Relaxed surfaces of MnMgLiAl2In12As16 (Fmm2)

Miller indices refer to the conventional cell with roughly a = 17.0 Å, b = 17.0 Å, c = 12.0 Å. A slab's termination, or an adsorbate's site, needn't be the most stable one. Unless it was free, the lattice is the bulk crystal's, which may come from another functional.

A (111) slab (4 Al, 32 As, 24 In, 2 Li, 2 Mg and 2 Mn atoms, net moment 8 μB), relaxed in r2SCAN+rVV10 with the first 33 atoms held:
66
Lattice="10.4054 0 0 -3.4922 9.8178 0 0 0 29.4107" pbc="T T F"
As 2.504 0.009 11.461
As -0.803 2.315 11.513
In 6.958 2.434 11.453
Mn 3.506 4.89 11.489
As 5.999 4.882 11.504
As 2.644 7.271 11.465
In -0.03 7.371 11.545
Al -3.456 9.808 11.473
As 2.702 3.709 13.532
As 6.119 8.636 13.481
In 3.502 1.204 13.58
As 6.101 1.231 13.592
In 0.087 3.665 13.608
In 6.958 6.148 13.6
In 3.477 8.601 13.587
As -0.803 6.155 13.733
As -0.818 2.428 15.748
Mg 6.951 2.464 15.686
In 3.502 4.918 15.726
As 6.101 4.894 15.71
Al 0.036 7.349 15.727
As 2.504 7.351 15.705
As -0.754 9.691 15.737
In -3.372 9.773 15.678
As -0.794 6.195 17.744
In 6.969 6.12 17.828
In 3.52 1.185 17.898
As 6.153 1.206 17.862
Li 8.729 1.212 17.852
In 0.12 3.723 17.856
In 3.463 8.503 17.875
As 6.136 8.623 17.922
As 2.738 3.713 17.957
As 2.688 0.245 6.826
As 9.478 2.601 6.994
As 6.343 4.884 7.01
As 2.647 7.323 7.111
Mg 0.069 7.74 7.474
In 0.251 0.365 7.635
In 3.864 5.092 7.659
Al 7.201 2.746 7.771
In 3.399 1.121 9.187
As 6.061 1.227 9.265
In -0.073 3.59 9.297
As -0.845 6.137 9.344
Li 1.72 6.098 9.318
In 6.933 6.066 9.332
In 3.519 8.577 9.252
As 2.618 3.652 9.516
As 6.143 8.605 9.471
As -0.795 2.328 19.992
Al 3.526 4.847 20.033
As 6.002 4.875 19.953
As 2.663 7.169 19.987
In 0.015 7.32 20.03
As -0.995 9.754 19.979
In 6.931 2.397 20.141
Mn 6.901 9.724 20.117
In 3.752 1.519 21.604
In 0.339 4.047 21.588
In 7.182 6.477 21.632
In 3.749 8.868 21.648
As 2.857 3.892 22.198
As 6.231 8.765 22.329
As 6.202 1.304 22.441
As -0.733 6.273 22.352

A (111) slab (4 Al, 32 As, 24 In, 2 Li, 2 Mg and 2 Mn atoms, net moment 8.1 μB), relaxed in r2SCAN+rVV10 with the first 33 atoms held:
66
Lattice="10.4054 0 0 -3.4922 9.8178 0 0 0 29.4199" pbc="T T F"
As 6.119 1.295 11.434
In 3.477 1.22 11.517
Li 1.745 6.13 11.541
In 3.541 8.641 11.545
In -0.03 3.604 11.564
As 2.644 3.723 11.611
As -0.832 6.124 11.551
In 6.941 6.104 11.587
As 6.159 8.631 11.646
As 2.504 0.009 13.658
As -0.803 2.315 13.71
In 6.958 2.434 13.65
Mn 3.506 4.89 13.686
As 5.999 4.882 13.701
As 2.644 7.271 13.662
In -0.03 7.371 13.742
Al -3.456 9.808 13.67
As 2.702 3.709 15.729
As 6.119 8.636 15.678
In 3.502 1.204 15.777
As 6.101 1.231 15.789
In 0.087 3.665 15.805
In 6.958 6.148 15.797
In 3.477 8.601 15.784
As -0.803 6.155 15.93
As -0.818 2.428 17.946
Mg 6.951 2.464 17.883
In 3.502 4.918 17.923
As 6.101 4.894 17.907
Al 0.036 7.349 17.924
As 2.504 7.351 17.902
As -0.754 9.691 17.934
In -3.372 9.773 17.875
As -0.769 6.241 6.898
As 2.682 3.828 6.982
As 6.198 8.69 7.042
As 6.258 1.496 7.191
In 0.175 4.003 7.71
In 7.217 6.383 7.715
In 3.716 1.591 7.786
In 3.749 8.986 7.804
Mg -0.07 7.272 9.214
In 3.498 4.848 9.28
In -3.479 9.794 9.343
Al 6.93 2.425 9.362
As 9.404 2.415 9.43
As 2.565 7.332 9.427
As -0.866 9.734 9.415
As 6.129 4.767 9.461
As -0.824 6.139 19.912
As 6.082 1.163 20.026
Li 8.676 1.181 20.031
As 2.712 3.647 20.139
In 0.08 3.667 20.113
In 6.931 6.083 20.091
As 6.151 8.612 20.114
In 3.447 1.087 20.192
In 3.454 8.459 20.151
Al 3.755 5.204 21.665
In 0.351 7.565 21.743
In 6.994 2.85 21.795
Mn 0.258 0.242 21.864
As 9.538 2.396 22.25
As 6.055 5.155 22.445
As -0.882 9.743 22.407
As 2.828 7.294 22.456

A (100) slab (4 Al, 32 As, 24 In, 2 Li, 2 Mg and 2 Mn atoms, net moment 8 μB), relaxed in r2SCAN+rVV10 with the first 33 atoms held:
66
Lattice="10.4054 0 0 -3.4209 9.827 0 0 0 29.2907" pbc="T T F"
In 3.541 1.201 11.445
As 6.159 1.294 11.403
In -0.03 3.739 11.445
As -0.803 6.242 11.403
In 6.958 6.131 11.476
In 3.502 8.587 11.476
As 6.101 8.584 11.505
As 2.644 3.72 11.572
As 2.603 0.025 13.621
As -0.832 2.466 13.621
Li 1.745 2.455 13.621
In 6.941 2.508 13.621
Mn 3.506 4.932 13.621
As 5.999 4.949 13.621
As 2.702 7.292 13.621
In 0.087 7.38 13.621
Mg 6.951 9.78 13.621
As 2.644 3.72 15.67
As 6.101 8.584 15.737
In 3.541 1.201 15.797
As 6.159 1.294 15.839
In -0.03 3.739 15.797
In 6.958 6.131 15.766
As -0.803 6.242 15.839
In 3.502 8.587 15.766
As 9.418 2.437 17.881
Al 6.949 2.457 17.871
As 6.119 4.782 17.861
In 3.477 4.892 17.884
Al 0.036 7.371 17.871
As 2.504 7.351 17.861
As -0.794 9.695 17.881
In 6.969 9.805 17.858
As 6.166 8.676 6.946
As 2.688 3.782 6.97
As 6.252 1.456 7.149
As -0.68 6.383 7.149
In 3.724 1.529 7.742
In 0.22 4.02 7.742
In 7.196 6.432 7.747
In 3.708 8.911 7.747
Al 6.934 2.41 9.311
In 3.448 4.851 9.276
Al -0.004 7.341 9.311
In 6.916 9.73 9.275
As 9.412 2.397 9.372
As 6.094 4.739 9.393
As 2.472 7.313 9.393
As -0.83 9.677 9.372
As 6.087 1.279 19.861
As -0.793 6.169 19.861
As 2.581 3.632 19.999
In 6.966 6.075 20.045
In 3.447 8.576 20.045
In 3.436 1.167 20.051
In -0.028 3.629 20.051
As 6.128 8.622 20.102
Mn 0.316 0.445 21.516
In 7.169 2.85 21.653
Mg 3.66 5.15 21.722
In 0.335 7.708 21.653
As 2.593 0.089 22.32
As -0.769 2.478 22.32
As 6.183 5.11 22.384
As 2.794 7.519 22.384
Li 5.394 7.589 22.524

A (010) slab (4 Al, 32 As, 24 In, 2 Li, 2 Mg and 2 Mn atoms, net moment 8 μB), relaxed in r2SCAN+rVV10 with the first 33 atoms held:
66
Lattice="10.4204 0 0 -3.446 9.8341 0 0 0 29.2807" pbc="T T F"
As 9.424 2.429 11.44
Al 6.953 2.458 11.411
As 6.109 4.78 11.381
In 3.466 4.887 11.447
As 2.491 7.347 11.381
Al 0.02 7.375 11.411
As -0.824 9.697 11.44
In 6.953 9.804 11.375
As 6.128 1.311 13.434
As -0.79 6.216 13.434
In 3.501 1.229 13.531
In 0.002 3.711 13.531
In 6.996 6.103 13.461
In 3.446 8.621 13.461
As 6.09 8.587 13.545
As 2.63 3.709 13.629
Mg 0.033 0.047 15.651
As 2.608 0.02 15.651
As -0.844 2.468 15.651
In 6.98 2.473 15.651
Mn 3.474 4.898 15.651
As 6.006 4.926 15.651
As 2.663 7.297 15.651
In 0.025 7.405 15.651
Li 5.232 7.378 15.651
As 2.63 3.709 17.674
In 3.501 1.229 17.771
In 0.002 3.711 17.771
In 6.996 6.103 17.842
In 3.446 8.621 17.842
As 6.09 8.587 17.758
As 6.128 1.311 17.869
As -0.79 6.216 17.869
As 6.294 5.135 6.805
As 2.764 7.638 6.805
Li 1.804 2.544 6.866
As 2.51 0.046 7.072
As -0.787 2.384 7.072
Mn 0.111 0.156 7.597
In 7.115 2.865 7.631
Mg 3.829 5.398 7.593
In 0.351 7.662 7.631
As 2.624 3.699 9.184
In 6.962 6.056 9.174
In 3.413 8.573 9.174
In 3.438 1.184 9.302
In -0.02 3.636 9.302
As 6.059 8.543 9.265
As 6.097 1.264 9.429
As -0.824 6.172 9.429
As 9.418 2.402 19.864
As 6.082 4.735 19.903
In 3.424 4.827 19.948
As 2.457 7.306 19.903
As -0.848 9.682 19.864
Al 6.939 2.408 19.953
Al -0.023 7.345 19.953
In 6.923 9.762 20.008
In 3.717 1.526 21.507
In 0.211 4.012 21.507
In 7.202 6.435 21.529
In 3.692 8.925 21.529
As 6.247 1.459 22.115
As -0.689 6.378 22.115
As 2.681 3.78 22.277
As 6.156 8.681 22.31

A (131) slab (6 Al, 48 As, 36 In, 3 Li, 3 Mg and 3 Mn atoms, net moment 12 μB), relaxed in r2SCAN+rVV10 with the first 42 atoms held:
99
Lattice="10.4204 0 0 0.0412 17.0157 0 0 0 29.1505" pbc="T T F"
In 10.399 2.069 12.067
In 10.423 6.388 12.072
In 0.025 10.647 12.068
As 2.663 10.553 12.122
Li 5.232 10.623 12.082
In 0.055 14.875 12.083
As 2.682 14.994 12.126
As 2.622 2.01 12.177
As 2.63 6.435 12.158
As 6.128 4.259 13.184
In 3.501 4.236 13.309
Mn 3.474 8.474 13.318
As 6.006 8.498 13.304
As 6.09 12.722 13.305
Al 3.507 16.998 13.309
As 5.978 16.958 13.297
In 3.446 12.793 13.361
In 6.892 2.084 14.465
In 6.98 6.371 14.527
As 9.577 6.367 14.529
As 9.536 2.097 14.554
In 6.996 10.61 14.616
As 9.631 10.722 14.583
As 9.597 14.733 14.576
In 6.953 14.858 14.58
As 2.698 17.002 15.641
As 2.608 4.245 15.75
Mg 0.033 4.268 15.736
As 2.63 8.451 15.664
In 10.423 8.501 15.747
In 0.063 16.917 15.72
As 2.491 12.725 15.8
Al 10.441 12.735 15.76
As 6.109 2.028 17.024
In 3.472 2.122 16.97
Li 8.678 2.098 16.984
In 3.501 6.35 16.984
As 6.128 6.469 17.028
In 3.466 10.56 16.969
In 3.489 14.878 16.974
As 6.109 10.5 17.079
As 6.118 14.925 17.059
Li 1.859 2.076 6.888
As 10.191 15.207 7.079
As 9.49 1.722 7.679
As 2.909 12.709 8.035
As 2.748 8.416 8.126
As 2.598 0.035 8.201
As 2.672 4.208 8.205
In 7.946 15.278 8.229
Mn 0.237 0.017 8.645
In 0.53 13.238 8.726
In 0.297 3.715 8.959
As 6.186 2.313 9.358
As 6.198 6.159 9.353
Al 0.914 8.449 9.469
In 3.54 10.616 9.541
As 6.145 10.605 9.498
In 3.416 14.873 9.483
In 3.544 2.113 9.657
In 3.588 6.307 9.658
As 6.05 14.988 9.853
In 6.64 8.346 10.655
Al 6.749 4.253 10.764
As 9.441 8.524 10.829
Mg 6.914 12.687 10.792
As 9.525 12.763 10.819
As 9.506 16.974 10.785
In 6.789 0.314 10.855
As 9.279 4.254 11.011
As 9.644 12.787 18.136
As 9.477 17.002 18.14
Al 6.947 8.435 18.242
As 9.458 8.514 18.209
In 6.992 12.735 18.195
As 9.507 4.133 18.319
In 6.824 4.288 18.305
Mn 6.922 16.971 18.265
In 0.194 6.34 19.001
As 2.543 2.261 19.517
As 2.535 14.763 19.485
In 10.334 14.972 19.51
In 10.301 1.967 19.649
As 2.578 10.612 19.587
In 10.346 10.644 19.555
As 2.746 6.254 19.656
Al 3.893 4.144 20.205
In 3.994 8.549 20.205
In 3.537 16.987 20.151
Mg 3.837 12.726 20.295
As 6.498 8.193 20.672
As 6.001 16.909 20.679
As 6.158 4.43 20.924
In 7.848 10.467 20.947
As 6.326 12.639 20.868
In 7.173 2.051 21.307
In 7.441 14.899 21.38
As 9.561 1.243 22.095
As 9.762 15.778 22.057
